Relaxed structures: F-43m BeS(110) on Fm-3m AgCl(110)

4 cells of BeS(110) on 3 of AgCl(110), with [1-10] along [1-1-2]; the film is strained by −2.1% and −2.1% in the plane and +1.2% along its normal. The learned potential PET-MAD placed the film on the substrate, for up to three pairs of terminations. DFT then relaxed up to 6 Å on each side of the interface, with the rest of the substrate held and the rest of the film rigid, and the same atoms of each slab alone.

The interface (36 Ag, 44 Be, 36 Cl and 44 S atoms), relaxed in r2SCAN+rVV10:
160
Lattice="3.8906 5.5021 0 -7.7811 5.5021 0 0 0 56" pbc="T T F"
Cl -5.828 5.523 7.425
Cl -1.937 5.523 7.425
Cl 1.954 5.523 7.425
Ag -1.95 2.767 7.748
Ag 1.941 2.767 7.748
Ag -1.95 8.269 7.748
Ag 0.01 0.016 9.316
Ag -3.881 5.519 9.316
Ag 0.01 5.518 9.316
Cl -3.894 2.769 9.547
Cl -0.003 2.769 9.547
Cl -3.894 8.272 9.547
Cl -5.828 5.508 11.4
Cl -1.937 5.508 11.4
Cl 1.954 5.508 11.4
Ag -1.95 2.75 11.49
Ag 1.94 2.75 11.49
Ag -1.95 8.252 11.49
Ag 0 0 13.389
Cl -3.891 2.751 13.389
Cl 0 2.751 13.389
Ag -3.891 5.502 13.389
Ag 0 5.502 13.389
Cl -3.891 8.253 13.389
Ag -1.945 2.751 15.335
Ag 1.945 2.751 15.335
Cl -5.836 5.502 15.335
Cl -1.945 5.502 15.335
Cl 1.945 5.502 15.335
Ag -1.945 8.253 15.335
Ag 0 0 17.28
Cl -3.891 2.751 17.28
Cl 0 2.751 17.28
Ag -3.891 5.502 17.28
Ag 0 5.502 17.28
Cl -3.891 8.253 17.28
Ag -1.945 2.751 19.225
Ag 1.945 2.751 19.225
Cl -5.836 5.502 19.225
Cl -1.945 5.502 19.225
Cl 1.945 5.502 19.225
Ag -1.945 8.253 19.225
Ag 0 0 21.171
Cl -3.891 2.751 21.171
Cl 0 2.751 21.171
Ag -3.891 5.502 21.171
Ag 0 5.502 21.171
Cl -3.891 8.253 21.171
Ag -1.945 2.751 23.116
Ag 1.945 2.751 23.116
Cl -5.836 5.502 23.116
Cl -1.945 5.502 23.116
Cl 1.945 5.502 23.116
Ag -1.945 8.253 23.116
Cl 0.062 2.838 24.871
Ag -0.082 0.073 25.087
Ag 0.129 5.575 25.068
Cl -3.936 8.329 25.103
Ag -3.946 5.55 25.185
Cl -0.305 8.217 25.307
Ag -1.86 2.13 26.418
Cl -1.839 4.915 26.713
Cl -5.987 5.961 26.879
Ag -2.589 8.802 27.124
Cl 1.975 5.367 27.541
Ag -4.999 8.148 28.571
Ag -0.48 5.936 28.668
Ag -2.707 3.433 28.773
Ag -7.668 5.467 29.081
Cl 0.215 2.772 29.173
Cl -3.575 5.827 29.276
Cl -1.467 8.374 29.269
S -2.304 2.636 31.113
Be -0.35 3.307 31.116
S -6.278 5.447 31.116
S -0.347 5.373 31.093
Be -4.344 6.21 31.084
S -4.326 8.277 31.085
Be -2.379 8.908 31.15
Be 1.391 6.21 31.54
S 0.607 2.66 32.846
Be -3.295 3.374 32.814
S -3.318 5.442 32.783
Be -1.358 6.097 32.803
S -1.352 8.168 32.808
Be -5.23 8.846 32.847
S 2.567 5.411 32.934
Be -7.154 6.101 32.86
S -2.334 2.691 34.568
Be -0.368 3.356 34.571
S -6.198 5.417 34.586
S -0.394 5.431 34.565
Be -4.241 6.097 34.561
Be 1.559 6.122 34.62
S -4.26 8.167 34.577
Be -2.303 8.846 34.566
S 0.595 2.675 36.31
Be -3.281 3.351 36.31
S -3.295 5.426 36.31
S 2.54 5.426 36.31
Be -7.171 6.102 36.31
Be -1.336 6.102 36.31
S -1.35 8.177 36.31
Be -5.226 8.854 36.31
S -2.323 2.675 38.05
Be -0.363 3.351 38.051
S -6.213 5.426 38.05
S -0.378 5.426 38.05
Be -4.253 6.102 38.051
Be 1.582 6.102 38.051
S -4.268 8.177 38.05
Be -2.308 8.853 38.051
S 0.595 2.675 39.791
Be -3.281 3.351 39.791
S -3.295 5.426 39.791
S 2.54 5.426 39.791
Be -7.171 6.102 39.791
Be -1.336 6.102 39.791
S -1.35 8.177 39.791
Be -5.226 8.854 39.791
S -2.323 2.675 41.532
Be -0.363 3.351 41.532
S -6.213 5.426 41.532
S -0.378 5.426 41.532
Be -4.253 6.102 41.532
Be 1.582 6.102 41.532
S -4.268 8.177 41.532
Be -2.308 8.853 41.532
S 0.595 2.675 43.272
Be -3.281 3.351 43.273
S -3.295 5.426 43.272
S 2.54 5.426 43.272
Be -7.171 6.102 43.273
Be -1.336 6.102 43.273
S -1.35 8.177 43.272
Be -5.226 8.854 43.273
S -2.329 2.68 45.018
Be -0.366 3.355 44.983
S -6.219 5.431 45.018
S -0.384 5.431 45.018
Be -4.257 6.106 44.983
Be 1.579 6.106 44.983
S -4.274 8.182 45.018
Be -2.312 8.857 44.983
S 0.599 2.676 46.724
S -3.291 5.427 46.724
S 2.545 5.427 46.724
S -1.346 8.178 46.724
Be -3.275 3.352 46.795
Be -7.166 6.103 46.795
Be -1.33 6.103 46.795
Be -5.221 8.854 46.795
Be -0.639 3.55 48.076
Be -4.529 6.301 48.076
Be 1.307 6.301 48.076
Be -2.584 9.052 48.076
S -2.382 2.72 48.583
S -6.273 5.471 48.583
S -0.437 5.471 48.583
S -4.328 8.222 48.583

The strained slab of F-43m BeS(110) alone (44 Be and 44 S atoms), relaxed in r2SCAN+rVV10:
88
Lattice="3.8906 5.5021 0 -7.7811 5.5021 0 0 0 30.72" pbc="T T F"
S -2.367 2.722 6.559
S -6.257 5.473 6.559
S -0.421 5.473 6.559
S -4.312 8.224 6.559
Be -0.612 3.544 7.044
Be -4.502 6.295 7.044
Be 1.334 6.296 7.044
Be -2.557 9.046 7.044
Be -3.265 3.357 8.343
Be -7.155 6.108 8.343
Be -1.32 6.108 8.343
Be -5.21 8.859 8.343
S 0.608 2.682 8.42
S -3.283 5.433 8.42
S 2.553 5.433 8.42
S -1.338 8.184 8.42
S -2.319 2.689 10.133
S -6.21 5.44 10.133
S -0.374 5.44 10.133
S -4.264 8.191 10.133
Be -0.356 3.364 10.162
Be -4.247 6.115 10.162
Be 1.59 6.115 10.162
Be -2.301 8.866 10.162
S 0.608 2.683 11.878
Be -3.268 3.36 11.879
S -3.283 5.435 11.878
S 2.553 5.435 11.878
Be -7.159 6.111 11.879
Be -1.323 6.111 11.879
S -1.338 8.186 11.878
Be -5.214 8.862 11.879
S -2.31 2.683 13.619
Be -0.351 3.36 13.619
S -6.201 5.435 13.619
S -0.365 5.435 13.619
Be -4.241 6.111 13.619
Be 1.595 6.111 13.619
S -4.256 8.186 13.619
Be -2.296 8.862 13.619
S 0.608 2.683 15.36
Be -3.268 3.36 15.36
S -3.283 5.435 15.36
S 2.553 5.435 15.36
Be -7.159 6.111 15.36
Be -1.323 6.111 15.36
S -1.338 8.186 15.36
Be -5.214 8.862 15.36
S -2.31 2.683 17.101
Be -0.351 3.36 17.101
S -6.201 5.435 17.101
S -0.365 5.435 17.101
Be -4.241 6.111 17.101
Be 1.595 6.111 17.101
S -4.256 8.186 17.101
Be -2.296 8.862 17.101
S 0.608 2.683 18.841
Be -3.268 3.36 18.841
S -3.283 5.435 18.841
S 2.553 5.435 18.841
Be -7.159 6.111 18.841
Be -1.323 6.111 18.841
S -1.338 8.186 18.841
Be -5.214 8.862 18.841
S -2.316 2.688 20.587
Be -0.354 3.363 20.552
S -6.207 5.439 20.587
S -0.371 5.439 20.587
Be -4.245 6.114 20.552
Be 1.591 6.114 20.552
S -4.262 8.19 20.587
Be -2.299 8.865 20.552
S 0.612 2.684 22.293
S -3.279 5.435 22.293
S 2.557 5.435 22.293
S -1.334 8.186 22.293
Be -3.263 3.36 22.363
Be -7.154 6.111 22.363
Be -1.318 6.111 22.363
Be -5.208 8.862 22.363
Be -0.626 3.559 23.645
Be -4.517 6.31 23.645
Be 1.319 6.31 23.645
Be -2.571 9.061 23.645
S -2.37 2.728 24.151
S -6.261 5.479 24.151
S -0.425 5.479 24.151
S -4.315 8.23 24.151
